Relaxed structures from a DFT study of gaseous VF; name: vanadium monofluoride

They can include metastable forms and fragments. An ion may have rearranged or come apart. Learned potentials proposed many of the starting structures.

The neutral form of VF (1 F and 1 V atoms, quintet), relaxed in ωB97X-D3(BJ):
2
pbc="F F F"
V 0.883 -0.002 0.146
F -0.883 0.002 -0.146

The cation of VF (1 F and 1 V atoms, charge +1, quartet), relaxed in ωB97X-D3(BJ):
2
pbc="F F F"
V 0.847 -0.023 0.154
F -0.847 0.023 -0.154

The anion of VF (1 F and 1 V atoms, charge -1, quartet), relaxed in ωB97X-D3(BJ):
2
pbc="F F F"
V 0.909 -0.02 0.154
F -0.909 0.02 -0.154
